Relaxed crystal structures

Mg3WN4 (Pmn21), relaxed in HSE06:
{"group": "Pmn2_1", "cell": {"a": 6.726, "b": 5.815, "c": 5.244}, "sites": [["Mg", "2a", 0, 0.1618, 0], ["Mg", "4b", 0.2477, 0.331, 0.4994], ["W", "2a", 0, 0.8294, 0.4909], ["N", "2a", 0, 0.135, 0.5976], ["N", "2a", 0, 0.8268, 0.1391], ["N", "4b", 0.2301, 0.6775, 0.5983]]}

Mg2InN (P63/mmc), relaxed in HSE06:
{"group": "P6_3/mmc", "cell": {"a": 3.208, "c": 15.359}, "sites": [["Mg", "4f", "1/3", "2/3", 0.5666], ["In", "2c", "1/3", "2/3", 0.25], ["N", "2a", 0, 0, 0]]}

Mg2InN (Cmcm), relaxed in HSE06:
{"group": "Cmcm", "cell": {"a": 3.189, "b": 19.757, "c": 4.283}, "sites": [["Mg", "4c", 0, 0.7253, 0.25], ["Mg", "4c", 0, 0.8653, 0.25], ["In", "4c", 0, 0.5484, 0.25], ["N", "4c", 0, 0.297, 0.25]]}

Mg2AsN3 (Cmc21), relaxed in HSE06:
{"group": "Cmc2_1", "cell": {"a": 9.923, "b": 5.739, "c": 5.02}, "sites": [["Mg", "8b", 0.1662, 0.1627, 0], ["As", "4a", 0, 0.334, 0.5009], ["N", "4a", 0, 0.3687, 0.8668], ["N", "8b", 0.149, 0.189, 0.4148]]}

CaMg2Ga2N4 (Cm), relaxed in HSE06:
{"group": "Cm", "cell": {"a": 11.344, "b": 3.29, "c": 8.152, "beta": 132.41}, "sites": [["Ca", "2a", 0, 0, 0], ["Mg", "2a", 0.2061, 0, 0.8553], ["Mg", "2a", 0.6709, 0, 0.4895], ["Ga", "2a", 0.414, 0, 0.6188], ["Ga", "2a", 0.8533, 0, 0.219], ["N", "2a", 0.2817, 0, 0.6921], ["N", "2a", 0.4397, 0, 0.1927], ["N", "2a", 0.6284, 0, 0.9155], ["N", "2a", 0.8509, 0, 0.4503]]}

CaMg2Ga2N4 (P42/m), relaxed in HSE06:
{"group": "P4_2/m", "cell": {"a": 8.253, "c": 3.284}, "sites": [["Ca", "2c", 0, 0.5, 0], ["Ga", "4j", 0.1912, 0.8668, 0], ["Mg", "4j", 0.3609, 0.3187, 0], ["N", "4j", 0.408, 0.7655, 0], ["N", "4j", 0.2244, 0.0952, 0]]}

Mg2InN (Pmmn), relaxed in HSE06:
{"group": "Pmmn", "origin": 2, "cell": {"a": 3.214, "b": 4.254, "c": 9.794}, "sites": [["Mg", "2a", 0.25, 0.25, 0.0501], ["Mg", "2a", 0.25, 0.25, 0.7677], ["In", "2a", 0.25, 0.25, 0.4151], ["N", "2b", 0.25, 0.75, 0.095]]}
